Relaxed structures: I-42m Cu2CdSnS4(001) on Pm-3m BaSnO3(100)

1 cell of Cu2CdSnS4(001) on 2 of BaSnO3(100), with [100] along [011]; the film is strained by +4.9% and +4.9% in the plane and −7.5% along its normal. The learned potential PET-MAD placed the film on the substrate, for up to three pairs of terminations. DFT then relaxed up to 6 Å on each side of the interface, with the rest of the substrate held and the rest of the film rigid, and the same atoms of each slab alone.

The interface (10 Ba, 5 Cd, 10 Cu, 30 O, 20 S and 15 Sn atoms), relaxed in r2SCAN+rVV10:
90
Lattice="4.1233 4.1233 0 -4.1233 4.1233 0 0 0 57.6" pbc="T T F"
O 2.059 2.06 6.682
O 2.059 6.183 6.682
Ba -4.122 4.122 6.806
Ba 0.001 4.122 6.806
O 0 2.06 8.742
O -2.061 4.122 8.743
O 2.062 4.122 8.743
Sn -2.063 6.183 8.721
O 0 6.183 8.742
Sn 2.061 6.183 8.721
O -2.063 2.062 10.792
O 2.061 2.062 10.792
Ba -0.003 4.12 10.821
Ba 4.121 4.12 10.821
Sn -2.062 2.062 12.855
O 0 2.062 12.855
Sn 2.062 2.062 12.855
O -2.062 4.123 12.855
O 2.062 4.123 12.855
O 0 6.185 12.855
Ba 0 0 14.917
O -2.062 2.062 14.917
O 2.062 2.062 14.917
Ba 0 4.123 14.917
Sn -2.062 2.062 16.978
O 0 2.062 16.978
Sn 2.062 2.062 16.978
O -2.062 4.123 16.978
O 2.062 4.123 16.978
O 0 6.185 16.978
Ba 0 0 19.04
O -2.062 2.062 19.04
O 2.062 2.062 19.04
Ba 0 4.123 19.04
Sn -2.063 2.067 21.093
O 0 2.062 21.113
O -2.061 4.124 21.057
O 2.061 4.124 21.15
Sn -2.06 6.18 21.093
O 0 6.186 21.089
O -2.085 2.158 23.154
Ba -4.113 4.123 23.186
Ba -0.009 4.125 23.186
O -2.037 6.09 23.154
O 2.062 4.125 25.044
O 0 2.063 25.148
Sn 2.058 2.105 25.175
Sn 2.067 6.144 25.174
O 0.001 6.186 25.236
O -2.061 4.125 25.38
Cu -2.059 4.12 27.403
S 2.032 2.115 27.954
S 2.099 6.125 27.956
Sn 0.004 2.07 29.303
Cd 0.004 6.196 29.411
S 0.004 0.116 30.796
S 0.004 4.025 30.794
Cu -2.057 4.132 31.874
Cu 2.065 4.132 31.875
S -1.977 6.195 32.963
S 1.986 6.192 32.965
Cd 0.005 2.067 34.391
Sn 0.005 6.191 34.393
S 0.001 4.209 35.82
S 0.006 8.173 35.821
Cu -2.06 4.132 36.903
Cu 2.063 4.132 36.901
S -1.977 2.072 37.982
S 1.986 2.069 37.984
Sn 0.005 2.068 39.413
Cd 0.005 6.19 39.41
S 0.001 0.086 40.839
S 0.006 4.05 40.84
Cu -2.061 4.132 41.921
Cu 2.064 4.132 41.922
S -1.977 6.195 43.002
S 1.986 6.192 43.003
Cd 0.005 2.067 44.429
Sn 0.005 6.191 44.432
S 0.001 4.209 45.858
S 0.006 8.173 45.859
Cu 2.063 4.128 46.932
Cu -2.06 4.129 46.953
S -1.975 2.06 48.006
S 1.983 2.076 48.01
Sn 0.003 2.068 49.457
Cd 0.006 6.188 49.48
S -0.063 0.105 50.904
S 0.064 4.029 50.906
Cu -2.061 4.126 50.947

The strained slab of I-42m Cu2CdSnS4(001) alone (5 Cd, 10 Cu, 20 S and 5 Sn atoms), relaxed in r2SCAN+rVV10:
40
Lattice="4.1233 4.1233 0 -4.1233 4.1233 0 0 0 38.4" pbc="T T F"
Cu -2.052 4.132 7.641
S -1.957 2.007 7.692
S 1.978 2.135 7.684
Sn 0.013 2.071 9.14
Cd 0.011 6.194 9.141
S -0.001 0.098 10.598
S 0.016 4.045 10.597
Cu -2.052 4.132 11.674
Cu 2.078 4.13 11.685
S -1.978 6.196 12.776
S 1.984 6.193 12.777
Cd 0.004 2.067 14.203
Sn 0.003 6.192 14.206
S 0 4.21 15.632
S 0.005 8.174 15.633
Cu -2.061 4.133 16.715
Cu 2.062 4.133 16.714
S -1.978 2.072 17.795
S 1.984 2.07 17.796
Sn 0.003 2.069 19.225
Cd 0.004 6.191 19.223
S 0 0.086 20.651
S 0.005 4.05 20.652
Cu -2.062 4.133 21.733
Cu 2.062 4.133 21.734
S -1.978 6.196 22.814
S 1.984 6.193 22.815
Cd 0.004 2.067 24.242
Sn 0.003 6.192 24.244
S 0 4.21 25.671
S 0.005 8.174 25.671
Cu 2.062 4.129 26.745
Cu -2.061 4.13 26.766
S -1.976 2.061 27.819
S 1.982 2.077 27.822
Sn 0.002 2.068 29.27
Cd 0.005 6.189 29.293
S -0.064 0.106 30.716
S 0.063 4.03 30.718
Cu -2.062 4.127 30.759

The interface (10 Ba, 5 Cd, 10 Cu, 30 O, 20 S and 15 Sn atoms), relaxed in r2SCAN+rVV10:
90
Lattice="4.1233 4.1233 0 -4.1233 4.1233 0 0 0 57.6" pbc="T T F"
O -0.001 2.059 6.619
Sn 2.06 2.06 6.638
O -2.059 4.122 6.619
O 2.064 4.122 6.619
O -0.001 6.182 6.619
Sn 2.06 6.184 6.638
Ba -0.002 4.12 8.61
Ba -0.002 8.243 8.61
O -2.062 6.184 8.664
O 2.062 6.184 8.664
O 0.001 2.061 10.72
O -2.059 4.122 10.721
O 2.064 4.122 10.721
Sn -2.061 6.183 10.726
O 0.001 6.184 10.72
Sn 2.062 6.183 10.726
Ba 0 0 12.78
O -2.062 2.062 12.78
O 2.062 2.062 12.78
Ba 0 4.123 12.78
Sn -2.062 2.062 14.842
O 0 2.062 14.842
Sn 2.062 2.062 14.842
O -2.062 4.123 14.842
O 2.062 4.123 14.842
O 0 6.185 14.842
Ba 0 0 16.904
O -2.062 2.062 16.904
O 2.062 2.062 16.904
Ba 0 4.123 16.904
Sn -2.062 2.062 18.965
O 0 2.062 18.965
Sn 2.062 2.062 18.965
O -2.062 4.123 18.965
O 2.062 4.123 18.965
O 0 6.185 18.965
Ba 0 0 21.012
O 2.061 2.063 21.036
Ba 0 4.123 21.009
O 2.062 6.184 21.012
Sn -2.062 2.062 23.076
O -0.017 2.065 23.089
Sn 2.061 2.062 23.104
O -2.059 4.107 23.075
O 2.058 4.139 23.079
O 0.017 6.182 23.089
Ba -0.003 4.123 25.049
Ba 0 0 25.07
O -2.061 6.182 25.098
O -2.061 2.064 25.171
Cu 2.056 6.181 27.111
S -2.168 4.103 27.98
S 2.148 4.137 27.979
Cd -0.009 4.12 29.419
Sn 4.113 4.12 29.428
S -0.005 1.982 30.859
S -0.016 6.258 30.858
Cu 2.051 2.059 31.945
Cu 2.051 6.181 31.937
S -1.992 4.122 33.032
S 1.971 4.119 33.034
Sn -0.01 4.118 34.462
Cd 4.113 4.117 34.46
S -0.014 2.136 35.889
S -0.008 6.099 35.889
Cu 2.048 2.059 36.971
Cu 2.049 6.182 36.972
S -2.153 4.119 38.053
S 2.132 4.122 38.051
Cd -0.01 4.117 39.479
Sn 4.113 4.118 39.481
S -0.008 1.976 40.909
S -0.014 6.259 40.908
Cu 2.049 2.059 41.991
Cu 2.048 6.182 41.99
S -1.992 4.122 43.07
S 1.971 4.119 43.072
Sn -0.01 4.118 44.501
Cd 4.113 4.117 44.498
S -0.014 2.136 45.927
S -0.008 6.099 45.928
Cu 2.048 2.055 47.002
Cu 2.048 6.179 47.022
S -2.155 4.127 48.079
S 2.133 4.11 48.075
Cd -0.009 4.115 49.549
Sn 4.111 4.118 49.526
S 0.049 1.956 50.975
Cu 2.048 6.176 51.016
S -0.078 6.279 50.973
